Relaxed structures: amorphous Si35Ta35La30 oxynitride with 40% N

A learned potential made each cell by melting and quenching, and set its density. DFT then relaxed only the atoms.

A cell of the glass (La9N20O31Si10Ta11), relaxed in r2SCAN:
81
Lattice="10.5027 0 0 0 10.5027 0 0 0 10.5027" pbc="T T T"
O 2.945 3.448 0.047
O 8.562 5.689 0.041
Si 1.384 2.905 0.149
O 9.473 0.995 0.532
Si 7.132 6.363 0.551
O 3.07 0.532 0.789
Ta 4.948 1.228 0.895
La 4.142 5.228 0.941
Ta 0.21 5.848 1.086
O 7.243 7.866 1.131
N 10.349 7.865 1.134
O 5.948 10.251 1.282
N 1.14 2.234 1.72
O 6.456 5.368 1.703
Si 10.261 1.171 1.935
La 7.967 3.495 1.875
N 1.909 5.872 1.886
N 5.62 2.578 2.059
Si 2.147 0.899 2.154
N 0.813 10.343 2.302
O 9.632 5.245 2.56
Si 0.137 8.77 2.553
O 9.153 1.638 3.019
O 3.357 1.054 3.215
La 7.046 8.961 3.213
O 9.225 9.026 3.295
Si 2.249 6.585 3.422
N 3.957 6.863 3.486
N 3.772 4.15 3.648
N 1.115 7.893 3.696
Ta 4.935 2.625 3.914
O 6.963 6.683 4.223
Ta 5.29 5.782 4.366
O 5.706 0.711 4.579
O 0.922 2.635 4.595
O 1.636 5.578 4.669
N 6.199 3.833 4.754
La 9.368 5.774 4.859
Ta 2.307 3.704 4.995
O 0.933 10.156 5.217
Si 0.868 8.54 5.318
La 9.664 1.271 5.461
O 8.693 3.616 5.473
O 3.668 2.358 5.615
La 3.391 10.287 5.591
N 7.801 9.857 5.739
Si 6.453 0.348 6.041
Si 7.196 3.482 6.119
O 4.899 6.14 6.139
N 10.005 7.805 6.096
O 2.202 8.133 6.192
N 6.91 1.886 6.715
O 2.055 4.09 6.835
O 5.337 10.107 6.932
Ta 8.666 8.729 7.097
O 9.86 10.308 7.426
O 7.044 7.544 7.455
N 7.007 4.432 7.572
O 9.943 5.251 7.588
La 1.765 6.276 7.562
O 2.826 0.504 7.674
Ta 5.869 5.932 7.935
La 3.523 2.83 8.152
N 9.347 2.484 8.325
O 4.075 5.219 8.436
Ta 7.155 1.963 8.748
Ta 9.24 4.299 9.012
N 7.852 0.292 9.064
Ta 9.945 0.769 9.116
O 9.044 8.268 9.073
Ta 2.468 10.351 9.405
N 1.3 1.679 9.458
N 0.798 9.534 9.522
N 5.328 1.663 9.588
O 0.72 6.749 9.619
La 6.221 9.033 9.594
O 3.846 9.103 9.585
N 5.972 6.438 9.812
Si 10.416 8.153 9.954
O 7.672 3.303 10.099
N 0.214 4.158 10.356

A cell of the glass (La8N20O29Si11Ta10), relaxed in r2SCAN:
78
Lattice="10.3582 0 0 0 10.3582 0 0 0 10.3582" pbc="T T T"
Si 6.119 5.403 0.184
O 3.756 1.247 0.464
N 8.706 2.206 0.835
O 2.295 9.63 0.808
N 5.912 2.426 0.92
N 4.673 6.012 0.872
O 0.273 8.111 0.986
Si 10.071 6.549 1.064
La 5.507 8.531 1.145
O 7.214 4.614 1.219
N 3.047 3.586 1.432
Si 4.306 2.401 1.465
Ta 2.898 5.502 1.459
Si 7.387 2.949 1.599
O 0.818 5.628 1.731
O 7.358 9.419 1.709
Si 1.59 8.652 1.861
La 9.222 10.353 1.902
O 8.729 6.587 1.956
O 2.635 7.529 2.323
O 1.275 1.539 2.803
O 4.16 2.093 3.062
Ta 7.774 5.386 3.13
O 0.861 9.325 3.156
N 7.738 3.258 3.297
Ta 2.22 3.033 3.369
N 3.045 5.107 3.576
N 6.159 6.18 3.563
O 5.051 9.347 3.794
O 0.591 3.935 3.961
O 9.457 1.11 4.118
Ta 4.674 5.362 4.545
Si 8.367 2.252 4.643
N 8.959 5.756 4.644
Ta 1.119 0.548 4.716
La 1.775 7.231 4.875
N 2.4 2.001 5.084
La 4.91 1.495 5.204
Si 10.05 4.522 5.151
Ta 5.346 8.402 5.333
O 7.222 1.362 5.386
O 5.136 3.859 5.45
O 2.171 9.489 5.389
N 7.234 8.147 5.721
N 9.055 3.315 5.838
N 4.179 6.828 5.757
O 10.128 8.204 5.873
O 0.599 5.325 6.242
Ta 8.674 7.059 6.158
O 0.396 0.755 6.485
N 5.028 9.695 6.692
La 7.604 10.222 7.326
La 2.163 2.269 7.547
Si 8.702 3.775 7.489
N 8.318 5.483 7.57
O 1.617 7.115 7.706
O 4.631 2.375 7.764
O 2.599 4.525 7.803
La 0.738 9.27 7.94
O 8.752 7.913 8.11
N 7.748 2.574 8.299
N 10.236 3.649 8.392
Ta 1.064 5.392 8.356
La 4.227 6.235 8.388
Si 4.563 9.828 8.367
N 2.951 0.073 8.568
Si 8.282 6.549 8.938
O 9.211 0.214 8.99
N 5.919 0.344 9.024
Ta 5.957 2.291 9.082
O 4.528 8.379 9.157
O 5.627 4.38 9.357
Ta 9.619 2.01 9.535
O 9.715 6.181 9.829
N 1.062 1.423 9.872
O 2.151 5.802 9.925
N 6.914 6.718 9.863
Si 2.47 0.541 10.139

A cell of the glass (La10N20O30Si10Ta10), relaxed in r2SCAN:
80
Lattice="10.4943 0 0 0 10.4943 0 0 0 10.4943" pbc="T T T"
N 3.313 5.816 0.159
Si 9.917 7.453 0.313
N 9.685 3.284 0.411
O 0.411 6.125 0.393
La 3.837 2.997 0.464
O 1.655 1.704 0.551
O 6.566 3.971 0.57
N 5.657 6.658 1.659
Ta 3.857 6.252 1.929
O 9.419 7.653 1.862
La 1.824 10.024 1.929
N 7.065 0.037 2.155
O 4.284 4.417 2.626
La 10.399 3.281 2.708
O 8.243 2.611 2.79
La 6.723 4.81 2.806
N 3.356 8.115 2.754
O 3.368 1.048 2.991
La 5.797 8.697 3.097
Si 7.458 1.231 3.225
O 2.166 5.901 3.402
O 0.163 0.987 3.472
O 9.242 5.385 3.597
O 0.818 8.234 3.601
Ta 9.61 7.215 3.782
Si 2.265 7.487 3.89
O 6.185 1.941 4.079
O 8.05 8.083 4.212
O 8.277 0.596 4.541
O 5.473 6.544 4.541
Ta 3.622 1.076 4.818
Si 9.819 1.037 4.871
O 2.155 2.734 5.083
La 3.45 4.732 5.116
O 4.673 9.906 5.051
N 6.69 4.367 5.303
Si 6.231 2.767 5.511
N 2.229 0.11 5.606
N 9.922 2.638 5.556
N 2.605 7.41 5.586
O 4.625 2.549 5.834
Si 6 5.852 5.914
N 10.054 7.077 5.869
N 10.02 0.054 6.315
Si 1 3.005 6.258
N 1.157 4.742 6.524
La 8.267 8.683 6.535
La 8.848 4.807 6.563
O 7.152 6.656 6.716
Ta 3.569 9.155 6.668
O 7.036 2.146 6.799
Ta 1.23 6.653 6.763
Si 1.151 0.239 6.929
O 4.793 5.486 6.916
N 4.412 0.248 7.622
N 1.084 1.864 7.595
Ta 9.001 1.346 7.677
N 1.708 9.362 7.777
O 7.696 10.396 7.907
N 4.394 8.108 7.987
O 9.395 3.209 8.288
Ta 5.536 1.652 8.383
N 1.563 6.932 8.73
O 4.662 3.205 8.811
O 7.706 5.071 8.8
O 9.818 0.756 9.244
O 7.453 1.94 9.272
La 5.688 6.344 9.344
Si 1.698 8.593 9.316
Ta 4.541 9.592 9.4
N 1.67 4.059 9.575
Ta 0.601 2.554 9.682
O 8.685 7.691 9.819
Ta 8.039 3.617 9.94
Si 1.748 5.701 9.944
N 5.215 0.869 10.097
O 6.004 8.621 10.128
N 2.916 9.237 10.322
O 0.452 8.739 10.462
La 7.812 10.078 10.491

A cell of the glass (La9N20O31Si10Ta11), relaxed in r2SCAN:
81
Lattice="10.5027 0 0 0 10.5027 0 0 0 10.5027" pbc="T T T"
Ta 0.823 1.201 0.044
Si 2.828 5.789 0.097
O 6.645 10.056 0.218
O 9.96 4.852 0.339
N 1.81 7.188 0.321
N 1.106 9.772 0.263
N 9.622 1.959 0.41
La 9.516 7.099 0.453
Si 9.062 3.559 0.589
La 5.923 4.828 0.759
N 2.07 2.151 1.038
O 7.208 6.631 1.023
O 4.899 2.633 1.31
Ta 2.456 8.82 1.536
N 3.363 5.04 1.57
O 4.008 10.134 1.807
La 8.198 0.893 2.079
N 8.237 3.642 2.115
La 6.198 8.332 2.149
O 8.573 8.907 2.084
Ta 3.289 3.055 2.152
O 3.753 7.559 2.231
O 6.121 0.578 3.047
O 9.83 6.189 3.027
O 1.503 8.943 3.117
Si 4.515 0.391 3.181
N 3.405 1.581 3.541
Ta 9.309 4.471 3.497
Ta 3.589 6.016 3.517
O 9.811 0.369 3.725
N 0.168 3.18 4.023
N 5.356 6.396 4.036
La 9.65 8.502 3.986
N 3.093 4.162 4.051
O 4.542 9.84 4.428
O 7.041 8.434 4.511
O 2.439 6.868 4.817
O 7.987 1.923 4.947
Ta 10.293 1.656 5.043
Ta 3.048 2.609 5.208
N 8.456 4.665 5.297
Si 6.093 7.322 5.289
La 2.865 9.09 5.641
La 6.534 0.123 5.824
N 1.542 1.121 5.854
N 4.824 2.343 5.878
Si 8.177 3.112 6.061
O 9.609 7.049 6.216
O 9.006 9.751 6.186
O 5.006 8.126 6.297
Si 8.393 5.951 6.473
N 6.889 6.648 6.625
O 9.609 2.564 6.655
N 4.361 5.396 6.833
La 1.842 5.727 6.832
N 2.584 3.519 7.021
N 6.998 3.269 7.278
Ta 4.935 3.648 7.275
Si 1.769 0.703 7.522
Ta 9.715 8.683 7.572
O 3.294 0.109 7.668
N 0.867 9.756 7.845
O 3.079 7.6 7.86
O 8.746 5.259 7.959
Ta 5.078 6.811 7.983
O 6.424 0.025 8.196
Si 7.535 4.316 8.498
O 0.45 7.311 8.487
Si 2.508 3.251 8.693
N 1.551 1.841 8.811
O 6.157 5.14 8.805
O 4.143 2.946 8.999
O 6.05 8.1 9.042
N 8.612 8.864 9.062
Ta 1.909 8.541 9.183
Si 7.015 9.407 9.242
O 2.144 4.657 9.487
O 4.219 6.194 9.812
La 4.567 0.622 9.913
O 7.799 3.656 9.954
O 3.525 9.086 10.095

A cell of the glass (La8N20O29Si11Ta10), relaxed in r2SCAN:
78
Lattice="10.3582 0 0 0 10.3582 0 0 0 10.3582" pbc="T T T"
Ta 3.68 5.909 0.143
Si 4.981 9.138 0.335
Si 1.654 10.131 0.258
O 2.446 4.227 0.505
N 1.909 1.484 0.568
N 3.353 9.807 0.691
O 4.748 1.914 0.757
Ta 9.303 2.194 0.864
N 7.462 2.661 0.934
Si 3.437 1.13 1.313
N 5.47 4.57 1.406
O 0.73 9.507 1.488
O 8.397 8.922 1.701
N 5.612 9.324 1.901
O 0.092 6.35 2.008
O 3.663 6.411 2.042
O 0.189 3.075 2.397
O 6.794 6.941 2.353
Si 9.695 9.659 2.391
Si 6.986 8.532 2.465
N 9.252 0.927 2.712
La 1.94 4.651 2.922
N 3.509 1.226 3.009
Ta 5.625 5.527 2.999
La 6.189 1.295 3.113
La 3.347 8.522 3.176
Si 10.345 6.961 3.509
Si 10.151 2.059 3.633
N 10.074 8.68 3.767
O 7.169 4.741 3.861
O 7.122 9.09 4.043
N 4.137 4.699 4.116
O 1.561 6.8 4.093
O 5.081 7.499 4.443
N 1.012 1.397 4.625
O 9.25 3.076 4.585
N 9.636 5.869 4.674
O 4.885 10.143 4.72
Ta 2.943 1.007 4.84
Si 8.486 4.569 4.846
Si 5.826 8.824 5.097
O 6.35 2.298 5.233
O 1.606 4.301 5.383
N 2.37 9.535 5.354
Ta 0.452 9.525 5.47
Ta 3.606 4.48 5.868
N 3.472 2.445 6.108
Ta 0.84 6.123 6.096
N 8.048 4.309 6.471
O 2.809 6.204 6.582
O 5.314 4.558 6.741
N 0.486 7.992 6.655
O 9.985 0.321 6.758
N 6.161 8.749 6.768
Ta 6.676 3.045 6.891
La 0.244 2.775 6.951
O 0.224 5.182 7.549
O 7.318 1.268 7.578
N 3.811 0.249 7.747
Ta 5.765 0.044 7.833
Si 3.568 1.945 7.791
La 2.754 8.443 7.776
La 6.666 6.23 8.067
O 5.106 2.368 8.374
N 2.23 2.736 8.453
La 9.001 9.482 8.597
O 7.079 3.999 8.902
O 8.557 7.149 8.998
O 1.146 9.498 9.229
O 4.787 5.028 9.309
N 6.059 9.741 9.52
O 2.194 6.637 9.622
La 10.244 5.858 9.929
Si 1.655 2.96 10.026
N 10.337 3.37 9.995
O 4.682 7.589 10.108
O 9.353 0.653 10.225
Ta 5.94 3.338 10.311

A cell of the glass (La9N19O30Si10Ta10), relaxed in r2SCAN:
78
Lattice="10.384 0 0 0 10.384 0 0 0 10.384" pbc="T T T"
O 2.309 4.355 0.334
Ta 6.411 7.399 0.333
La 6.68 3.853 0.439
Ta 3.009 8.857 0.642
N 6.007 1.348 0.737
La 3.522 2.195 0.745
O 5.087 8.84 0.711
Si 9.406 5.968 1.104
N 8.134 7.167 1.105
N 9.067 4.288 1.336
O 2.55 0.122 1.528
O 0.191 2.074 1.497
O 5.448 6.36 1.82
O 10.191 9.581 1.905
O 2.821 7.746 2.137
Si 6.633 0.958 2.248
O 4.952 3.6 2.277
La 3.046 5.397 2.263
N 7.374 9.816 2.34
N 10.043 6.649 2.597
Ta 8.94 8.446 2.669
Ta 1.082 0.701 2.842
N 7.364 2.445 2.823
Ta 9.358 2.978 2.806
O 2.305 2.139 3.168
O 5.468 0.649 3.395
Si 6.118 3.485 3.449
O 6.935 4.939 3.405
Si 5.973 6.263 3.393
O 6.808 7.6 3.723
N 9.825 1.212 3.846
Si 0.119 5.773 3.97
N 10.035 4.117 4.239
Ta 6.599 9.511 4.245
O 1.897 9.999 4.161
N 1.792 5.579 4.259
N 4.669 5.98 4.425
N 8.721 9.003 4.497
La 2.912 7.829 4.816
Si 9.099 0.209 4.996
La 3.585 1.197 4.954
N 5.403 3.247 4.958
O 4.939 9.229 5.1
O 7.482 0.617 5.309
O 10.006 6.624 5.343
Si 4.74 4.713 5.552
Ta 1.316 4.114 5.786
N 1.285 2.279 6.123
O 3.284 4.378 6.253
O 9.877 0.203 6.399
O 5.659 5.049 6.947
La 6.625 2.318 6.975
O 2.781 7.268 7.01
Si 0.688 1.048 7.133
O 4.369 1.57 7.157
Ta 9.889 6.486 7.2
N 2.097 0.011 7.376
N 0.612 4.894 7.405
O 7.998 6.377 7.395
N 0.142 8.133 7.863
Si 6.869 5.413 8.044
Si 3.236 1.05 8.217
Ta 1.99 8.541 8.248
O 7.582 3.993 8.428
O 6.929 0.758 8.516
O 10.286 1.364 8.558
La 3.529 5.192 8.696
O 2.458 2.272 8.954
N 3.977 0.063 9.401
N 6.123 6.08 9.401
O 4.837 3.579 9.612
O 3.259 7.485 9.551
O 7.155 8.848 9.628
La 9.556 9.683 9.642
La 0.29 3.57 9.772
Ta 5.853 10.344 9.818
O 10.124 5.964 10.028
N 1.362 9.09 10.017
